Relaxed structures: Fm-3m Pd(111) on Cmc21 Zn2PN3(100)

4 cells of Pd(111) on 1 of Zn2PN3(100), with [1-21] along [001]; the film is strained by +3.1% and −1.3% in the plane and −0.6% along its normal. The learned potential PET-MAD placed the film on the substrate, for up to three pairs of terminations. DFT then relaxed up to 6 Å on each side of the interface, with the rest of the substrate held and the rest of the film rigid, and the same atoms of each slab alone.

The interface (N24P8Pd24Zn16), relaxed in r2SCAN+rVV10:
72
Lattice="4.9199 0 0 0 5.4378 0 0 0 43.2" pbc="T T F"
N 1.987 1.644 6.594
N 4.447 3.795 6.595
Zn 0.092 1.952 6.681
Zn 2.554 3.486 6.683
P 2.394 0.882 7.945
P 4.854 4.558 7.945
N 4.109 0.652 7.963
N 1.65 4.788 7.965
N 1.997 1.648 9.323
N 4.457 3.79 9.322
Zn 0.005 1.855 9.546
Zn 2.465 3.583 9.546
Zn 2.457 0.866 11.095
Zn 4.915 4.571 11.095
N 4.45 1.066 11.3
N 1.99 4.371 11.3
P 4.857 1.851 12.643
N 1.639 2.075 12.643
N 4.099 3.363 12.643
P 2.397 3.587 12.643
N 4.45 1.066 13.987
N 1.99 4.371 13.987
Zn 2.459 0.866 14.177
Zn 4.919 4.572 14.177
Zn 4.919 1.853 15.764
Zn 2.459 3.584 15.764
N 1.99 1.653 15.954
N 4.45 3.785 15.954
N 4.099 0.644 17.298
P 2.397 0.868 17.298
P 4.857 4.57 17.298
N 1.639 4.794 17.298
N 1.985 1.656 18.642
N 4.444 3.782 18.642
Zn 4.916 1.854 18.832
Zn 2.456 3.584 18.832
Zn 2.447 0.866 20.415
Zn 4.907 4.572 20.415
N 4.438 1.064 20.597
N 1.978 4.374 20.597
N 1.612 2.089 21.945
N 4.072 3.349 21.945
P 4.836 1.837 21.961
P 2.376 3.6 21.961
N 4.399 0.981 23.244
N 1.939 4.456 23.244
Zn 2.426 0.938 23.434
Zn 4.886 4.499 23.434
Pd 4.462 0.79 25.39
Pd 2.002 4.646 25.39
Pd 1.941 2.02 25.62
Pd 4.401 3.416 25.62
Pd 2.854 0.641 27.7
Pd 0.394 4.795 27.7
Pd 0.334 2.045 27.803
Pd 2.794 3.392 27.803
Pd 1.25 0.673 29.954
Pd 3.683 2.03 29.984
Pd 1.223 3.406 29.984
Pd 3.71 4.763 29.954
Pd 4.572 0.679 32.181
Pd 2.112 2.039 32.181
Pd 4.572 3.398 32.181
Pd 2.112 4.758 32.181
Pd 2.986 0.681 34.381
Pd 0.527 2.04 34.381
Pd 2.986 3.4 34.381
Pd 0.527 4.759 34.381
Pd 1.402 0.681 36.615
Pd 3.862 2.041 36.615
Pd 1.402 3.4 36.615
Pd 3.862 4.76 36.615

The strained slab of Fm-3m Pd(111) alone (Pd24), relaxed in r2SCAN+rVV10:
24
Lattice="4.9199 0 0 0 5.4378 0 0 0 25.6" pbc="T T F"
Pd 4.368 0.68 7.261
Pd 1.904 2.04 7.26
Pd 4.364 3.399 7.26
Pd 1.907 4.759 7.261
Pd 2.789 0.681 9.496
Pd 0.329 2.039 9.495
Pd 2.788 3.399 9.495
Pd 0.329 4.757 9.495
Pd 1.206 0.679 11.7
Pd 3.666 2.038 11.7
Pd 1.206 3.398 11.7
Pd 3.666 4.757 11.7
Pd 4.539 0.678 13.906
Pd 2.079 2.038 13.906
Pd 4.539 3.397 13.906
Pd 2.079 4.757 13.906
Pd 2.953 0.68 16.107
Pd 0.493 2.039 16.107
Pd 2.953 3.399 16.107
Pd 0.493 4.758 16.107
Pd 1.369 0.68 18.34
Pd 3.829 2.04 18.34
Pd 1.369 3.399 18.34
Pd 3.829 4.759 18.34
